Relaxed structures: CdSe/Zn0.0625Cd0.1875Mg0.75Se on Zn0.125Cd0.875Se(001)

Each layer is strained to the substrate's lattice, and an alloy is one quasirandom cell.

Bulk Zn0.0625Cd0.1875Mg0.75Se, strained in its (001) plane (3 Cd, 12 Mg, 16 Se and 1 Zn atoms), relaxed in r2SCAN+rVV10:
32
Lattice="8.5659 0 0 0 8.5659 0 0 0 11.5757" pbc="T T T"
Mg 0.028 4.284 0.714
Mg 4.237 4.29 0.699
Zn 0.034 8.548 0.717
Mg 4.278 8.563 0.694
Se 6.499 8.564 2.027
Se 6.415 4.278 2.062
Se 2.094 8.561 2.114
Se 2.137 4.286 2.183
Mg 2.119 2.12 3.586
Cd 6.434 2.129 3.607
Mg 2.119 6.446 3.589
Cd 6.433 6.43 3.604
Se 0.051 2.143 5.113
Se 4.227 2.136 5.091
Se 0.051 6.425 5.105
Se 4.225 6.43 5.083
Mg 0.008 4.286 6.536
Mg 4.276 4.285 6.533
Mg 0.005 8.565 6.529
Mg 4.281 8.565 6.527
Se 6.432 4.343 7.95
Se 6.428 8.523 7.928
Se 2.134 4.289 7.999
Se 2.141 8.556 7.962
Mg 2.118 2.117 9.387
Cd 6.444 2.139 9.442
Mg 2.123 6.447 9.429
Mg 6.449 6.451 9.442
Se 4.28 6.427 10.839
Se 0.065 2.069 10.941
Se 4.214 2.142 10.874
Se 0.012 6.483 10.905

A superlattice of the two layers (29 Cd, 17 Mg, 48 Se and 2 Zn atoms), relaxed in r2SCAN:
96
Lattice="8.5659 0 0 0 8.5659 0 0 0 35.9574" pbc="T T T"
Cd 0.008 0.003 0.805
Cd 4.272 0.003 0.788
Cd 0.008 4.281 0.8
Cd 4.271 4.28 0.763
Se 6.418 0.004 2.334
Se 6.412 4.284 2.322
Se 2.145 0.003 2.362
Se 2.15 4.284 2.352
Cd 2.144 2.146 3.906
Cd 6.421 2.147 3.889
Cd 2.144 6.424 3.905
Cd 6.421 6.423 3.886
Se 8.56 2.145 5.448
Se 8.56 6.426 5.447
Se 4.288 2.144 5.454
Se 4.289 6.427 5.452
Cd 4.286 0.002 7.007
Cd 8.565 0.002 7.004
Cd 4.286 4.286 7.005
Cd 8.565 4.286 7.003
Se 2.142 0.003 8.559
Se 6.425 0.003 8.563
Se 2.142 4.286 8.556
Se 6.425 4.286 8.559
Cd 2.146 2.147 10.114
Cd 6.423 2.147 10.114
Cd 2.146 6.425 10.114
Cd 6.423 6.425 10.115
Se 0.001 2.148 11.665
Se 4.285 2.153 11.675
Se 0 6.422 11.665
Se 4.285 6.417 11.676
Cd 4.289 0.002 13.217
Cd 8.562 0.002 13.211
Cd 8.564 4.285 13.225
Cd 4.289 4.284 13.251
Se 2.14 0 14.757
Se 6.428 0 14.774
Se 2.131 4.282 14.792
Se 6.44 4.282 14.807
Cd 2.122 2.123 16.33
Cd 2.125 6.441 16.327
Cd 6.445 6.44 16.349
Cd 6.448 2.125 16.352
Se 0.013 2.065 17.935
Se 4.275 2.141 17.872
Se 4.275 6.423 17.874
Se 0.013 6.484 17.932
Mg 4.265 0.001 19.269
Mg 0.025 4.274 19.282
Mg 4.256 4.281 19.277
Zn 0.027 8.551 19.301
Se 6.423 4.278 20.642
Se 6.486 8.564 20.603
Se 2.088 0.002 20.691
Se 2.141 4.277 20.738
Mg 2.125 6.431 22.144
Mg 2.124 2.131 22.159
Cd 6.436 2.129 22.186
Cd 6.434 6.431 22.181
Se 4.215 6.427 23.645
Se 0.058 2.143 23.685
Se 4.221 2.138 23.661
Se 0.064 6.422 23.667
Mg 0.017 4.289 25.095
Mg 4.261 4.288 25.088
Mg 0.016 8.559 25.086
Mg 4.265 8.56 25.078
Se 6.426 4.342 26.493
Se 6.422 8.511 26.47
Se 2.142 8.562 26.528
Se 2.134 4.284 26.558
Mg 2.131 2.123 27.957
Cd 6.438 2.132 27.984
Mg 2.133 6.44 27.973
Mg 6.434 6.441 27.99
Se 4.218 2.141 29.438
Se 4.275 6.424 29.389
Se 0.011 6.478 29.434
Se 0.064 2.077 29.484
Mg 0.03 4.29 30.83
Mg 4.247 4.296 30.827
Zn 0.031 8.544 30.821
Mg 4.257 8.553 30.821
Se 6.49 8.562 32.123
Se 6.423 4.283 32.172
Se 2.081 8.554 32.237
Se 2.138 4.291 32.294
Mg 2.119 2.126 33.689
Cd 6.438 2.125 33.703
Mg 2.119 6.437 33.708
Cd 6.437 6.437 33.708
Se 0.052 2.14 35.2
Se 4.225 2.128 35.163
Se 0.047 6.428 35.209
Se 4.229 6.437 35.173
